Relaxed structures from a DFT study of gaseous ZnEt(iBu); name: ethyl(isobutyl)zinc

They can include metastable forms and fragments. An ion may have rearranged or come apart. Learned potentials proposed many of the starting structures.

The neutral form of ZnEt(iBu) (6 C, 14 H and 1 Zn atoms, singlet), relaxed in ωB97X-D3(BJ):
21
pbc="F F F"
Zn -0.12 1.209 0.674
C -2.026 -0.292 2.32
C -1.48 1.125 2.076
H -2.49 -0.716 1.414
H -2.794 -0.316 3.114
H -1.23 -0.993 2.626
H -2.31 1.805 1.812
H -1.057 1.53 3.013
C -0.045 -0.417 -2.196
C 1.284 -0.121 -1.494
C 1.661 -1.269 -0.553
C 1.23 1.221 -0.743
H -0.861 -0.535 -1.459
H 0.002 -1.349 -2.783
H -0.329 0.4 -2.878
H 2.065 -0.066 -2.277
H 1.76 -2.225 -1.093
H 2.615 -1.068 -0.039
H 0.887 -1.41 0.225
H 1.018 2.041 -1.452
H 2.22 1.448 -0.307

The cation of ZnEt(iBu) (6 C, 14 H and 1 Zn atoms, charge +1, doublet), relaxed in ωB97X-D3(BJ):
21
pbc="F F F"
Zn -0.058 1.215 0.638
C -2.019 -0.353 2.169
C -1.481 1.053 2.117
H -2.528 -0.653 1.241
H -2.779 -0.39 2.975
H -1.251 -1.098 2.424
H -2.188 1.83 1.788
H -0.89 1.378 2.988
C -0.121 -0.407 -2.089
C 1.246 -0.128 -1.459
C 1.659 -1.215 -0.465
C 1.339 1.259 -0.872
H -0.908 -0.466 -1.31
H -0.124 -1.373 -2.615
H -0.41 0.375 -2.808
H 2 -0.112 -2.278
H 1.7 -2.201 -0.951
H 2.644 -1.013 -0.019
H 0.919 -1.297 0.358
H 0.984 2.088 -1.502
H 2.266 1.506 -0.331
